Relaxed crystal structures

Ti3O3N2 (Cmcm), relaxed in HSE06:
{"group": "Cmcm", "cell": {"a": 3.796, "b": 9.736, "c": 9.799}, "sites": [["Ti", "4c", 0, 0.1983, 0.25], ["Ti", "8f", 0, 0.1436, 0.5523], ["O", "4c", 0, 0.751, 0.25], ["O", "8f", 0, 0.0449, 0.1175], ["N", "8f", 0, 0.3059, 0.0774]]}

Nb2O3F3 (P2), relaxed in HSE06:
{"group": "P2", "cell": {"a": 5.643, "b": 4.021, "c": 11.608, "beta": 99.77}, "sites": [["Nb", "2e", 0.1223, 0, 0.625], ["Nb", "2e", 0.2873, 0.9287, 0.1078], ["O", "1a", 0, 0.9767, 0], ["O", "1c", 0.5, 0.9821, 0], ["O", "2e", 0.2128, 0.0001, 0.4855], ["O", "2e", 0.296, 0.4939, 0.1239], ["F", "2e", 0.0942, 0.9988, 0.2416], ["F", "2e", 0.1186, 0.4999, 0.6548], ["F", "2e", 0.4233, 0.9969, 0.7545]]}

Nb2O3F3 (Cmm2), relaxed in HSE06:
{"group": "Cmm2", "cell": {"a": 5.747, "b": 22.114, "c": 3.854}, "sites": [["Nb", "4e", 0, 0.0605, 0], ["Nb", "4e", 0, 0.3051, 0.0899], ["O", "4c", 0.25, 0.25, 0.0564], ["O", "4e", 0, 0.0666, 0.5365], ["O", "4e", 0, 0.3159, 0.5505], ["F", "4d", 0.2699, 0, 0.0491], ["F", "8f", 0.2387, 0.3757, 0.0437]]}

In3O3F2 (C2/m), relaxed in HSE06:
{"group": "C2/m", "cell": {"a": 17.325, "b": 4.148, "c": 16.376, "beta": 112.95}, "sites": [["In", "4i", 0.0923, 0, 0.5055], ["In", "4i", 0.7315, 0, 0.628], ["In", "4i", 0.133, 0, 0.7145], ["In", "4i", 0.7754, 0, 0.8481], ["In", "4i", 0.1785, 0, 0.9341], ["In", "4i", 0.4351, 0, 0.6668], ["O", "4i", 0.6244, 0, 0.5032], ["O", "4i", 0.2066, 0, 0.6265], ["O", "4i", 0.6666, 0, 0.7217], ["O", "4i", 0.2438, 0, 0.8423], ["O", "4i", 0.7089, 0, 0.94], ["O", "4i", 0.0273, 0, 0.5963], ["F", "4i", 0.0746, 0, 0.8103], ["F", "4i", 0.8359, 0, 0.7587], ["F", "4i", 0.8783, 0, 0.9726], ["F", "4i", 0.8362, 0, 0.5911]]}

Hf3O3N2 (R-3m), relaxed in HSE06:
{"group": "R-3m", "cell": {"a": 3.511, "c": 25.827}, "sites": [["Hf", "3a", 0, 0, 0], ["Hf", "6c", 0, 0, 0.2238], ["N", "6c", 0, 0, 0.0904], ["O", "6c", 0, 0, 0.3056], ["O", "3b", 0, 0, 0.5]]}

Ta2O3Cl3 (P4/mmm), relaxed in HSE06:
{"group": "P4/mmm", "cell": {"a": 15.903, "c": 3.819}, "sites": [["Ta", "4l", 0.1676, 0, 0], ["Ta", "4l", 0.409, 0, 0], ["O", "4j", 0.0902, 0.0902, 0], ["O", "4m", 0.1815, 0, 0.5], ["O", "4m", 0.404, 0, 0.5], ["Cl", "4n", 0.1227, 0.5, 0], ["Cl", "8p", 0.1048, 0.2901, 0]]}

Ta2O3Cl3 (Pmmm), relaxed in HSE06:
{"group": "Pmmm", "cell": {"a": 22.565, "b": 9.217, "c": 3.819}, "sites": [["Ta", "2i", 0.1181, 0, 0], ["Ta", "2i", 0.2881, 0, 0], ["Ta", "2i", 0.4165, 0, 0], ["Ta", "2m", 0, 0.289, 0], ["O", "4y", 0.0635, 0.1555, 0], ["O", "2j", 0.128, 0, 0.5], ["O", "2j", 0.2845, 0, 0.5], ["O", "2j", 0.4203, 0, 0.5], ["O", "2n", 0, 0.3129, 0.5], ["Cl", "4y", 0.2044, 0.1809, 0], ["Cl", "4y", 0.3522, 0.2119, 0], ["Cl", "2o", 0.5, 0.1818, 0], ["Cl", "2k", 0.0739, 0.5, 0]]}

Ta2O3Br3 (Pmmm), relaxed in HSE06:
{"group": "Pmmm", "cell": {"a": 23.371, "b": 9.411, "c": 3.824}, "sites": [["Ta", "2i", 0.1138, 0, 0], ["Ta", "2i", 0.2874, 0, 0], ["Ta", "2i", 0.4141, 0, 0], ["Ta", "2m", 0, 0.2837, 0], ["O", "4y", 0.0613, 0.1529, 0], ["O", "2j", 0.1231, 0, 0.5], ["O", "2j", 0.2843, 0, 0.5], ["O", "2j", 0.4174, 0, 0.5], ["O", "2n", 0, 0.3072, 0.5], ["Br", "4y", 0.2017, 0.189, 0], ["Br", "4y", 0.3507, 0.2239, 0], ["Br", "2o", 0.5, 0.1882, 0], ["Br", "2k", 0.0772, 0.5, 0]]}

Ta2O3Br3 (P4/mmm), relaxed in HSE06:
{"group": "P4/mmm", "cell": {"a": 15.881, "c": 3.813}, "sites": [["Ta", "4j", 0.1184, 0.1184, 0], ["Ta", "4l", 0.4059, 0, 0], ["O", "4k", 0.13, 0.13, 0.5], ["O", "4l", 0.1245, 0, 0], ["O", "4m", 0.3984, 0, 0.5], ["Br", "8p", 0.2898, 0.1261, 0], ["Br", "4n", 0.131, 0.5, 0]]}

Ta2O3Cl3 (Cmmm), relaxed in HSE06:
{"group": "Cmmm", "cell": {"a": 46.443, "b": 8.88, "c": 3.827}, "sites": [["Ta", "4g", 0.0406, 0, 0], ["Ta", "4g", 0.103, 0, 0], ["Ta", "4g", 0.1852, 0, 0], ["Ta", "4e", 0.25, 0.25, 0], ["O", "4h", 0.0388, 0, 0.5], ["O", "4h", 0.1046, 0, 0.5], ["O", "4h", 0.1801, 0, 0.5], ["O", "4f", 0.25, 0.25, 0.5], ["O", "8p", 0.2127, 0.156, 0], ["Cl", "4i", 0, 0.1886, 0], ["Cl", "8p", 0.0718, 0.2198, 0], ["Cl", "8p", 0.1434, 0.1897, 0], ["Cl", "4g", 0.2753, 0, 0]]}

Ta2O3Cl3 (Amm2), relaxed in HSEsol:
{"group": "Amm2", "cell": {"a": 3.802, "b": 45.947, "c": 8.846}, "sites": [["Ta", "4d", 0, 0.0405, 0.056], ["Ta", "4d", 0, 0.1032, 0.0583], ["Ta", "4d", 0, 0.1852, 0.066], ["Ta", "4d", 0, 0.2518, 0.2937], ["O", "4e", 0.5, 0.0386, 0.0555], ["O", "4e", 0.5, 0.105, 0.0591], ["O", "4e", 0.5, 0.1798, 0.0631], ["O", "4e", 0.5, 0.2535, 0.2729], ["O", "4d", 0, 0.2123, 0.223], ["O", "4d", 0, 0.2136, 0.9109], ["Cl", "2a", 0, 0, 0.2442], ["Cl", "2a", 0, 0, 0.8672], ["Cl", "4d", 0, 0.0716, 0.2761], ["Cl", "4d", 0, 0.0722, 0.8379], ["Cl", "4d", 0, 0.1431, 0.2512], ["Cl", "4d", 0, 0.144, 0.8714], ["Cl", "4d", 0, 0.2753, 0.0406]]}

Ta2O3Cl3 (Ibam), relaxed in HSEsol:
{"group": "Ibam", "cell": {"a": 8.916, "b": 45.944, "c": 7.599}, "sites": [["Ta", "8j", 0.0001, 0.0405, 0], ["Ta", "8j", 0.0004, 0.1032, 0], ["Ta", "8j", 0.0001, 0.8147, 0], ["Ta", "8j", 0.2259, 0.7472, 0], ["O", "8e", 0.25, 0.25, 0.25], ["O", "8g", 0, 0.0386, 0.25], ["O", "8g", 0, 0.105, 0.25], ["O", "8g", 0, 0.1798, 0.25], ["O", "8j", 0.1506, 0.7864, 0], ["O", "8j", 0.1596, 0.2123, 0], ["Cl", "8j", 0.0086, 0.2762, 0], ["Cl", "8j", 0.1871, 0, 0], ["Cl", "8j", 0.1888, 0.1435, 0], ["Cl", "8j", 0.188, 0.8564, 0], ["Cl", "8j", 0.2172, 0.9281, 0], ["Cl", "8j", 0.2175, 0.0719, 0]]}

Ta2O3Cl3 (Amm2), relaxed in HSE06:
{"group": "Amm2", "cell": {"a": 3.829, "b": 43.863, "c": 10.578}, "sites": [["Ta", "4d", 0, 0.043, -0.0267], ["Ta", "4d", 0, 0.109, -0.0189], ["Ta", "4d", 0, 0.197, 0], ["Ta", "4d", 0, 0.2301, 0.3249], ["O", "4e", 0.5, 0.0411, -0.0276], ["O", "4e", 0.5, 0.1108, -0.0194], ["O", "4e", 0.5, 0.1919, -0.0053], ["O", "4e", 0.5, 0.2289, 0.3212], ["O", "4d", 0, 0.2202, 0.1489], ["O", "4d", 0, 0.2291, 0.8799], ["Cl", "2a", 0, 0, 0.1304], ["Cl", "2a", 0, 0, 0.814], ["Cl", "4d", 0, 0.0748, 0.1609], ["Cl", "4d", 0, 0.0773, 0.7921], ["Cl", "4d", 0, 0.15, 0.1465], ["Cl", "4d", 0, 0.1543, 0.8333], ["Cl", "4d", 0, 0.1944, 0.4832]]}

Ta2O3Br3 (Amm2), relaxed in HSE06:
{"group": "Amm2", "cell": {"a": 3.834, "b": 45.523, "c": 10.667}, "sites": [["Ta", "4d", 0, 0.0441, 0.972], ["Ta", "4d", 0, 0.1092, 0.9789], ["Ta", "4d", 0, 0.199, -0.0027], ["Ta", "4d", 0, 0.2316, 0.3185], ["O", "4e", 0.5, 0.0425, 0.9714], ["O", "4e", 0.5, 0.1107, 0.9785], ["O", "4e", 0.5, 0.1942, 0.9923], ["O", "4e", 0.5, 0.2302, 0.3147], ["O", "4d", 0, 0.2216, 0.1441], ["O", "4d", 0, 0.2293, 0.875], ["Br", "2a", 0, 0, 0.1368], ["Br", "2a", 0, 0, 0.8051], ["Br", "4d", 0, 0.0755, 0.1722], ["Br", "4d", 0, 0.0779, 0.7776], ["Br", "4d", 0, 0.1513, 0.1526], ["Br", "4d", 0, 0.1553, 0.822], ["Br", "4d", 0, 0.1951, 0.4867]]}
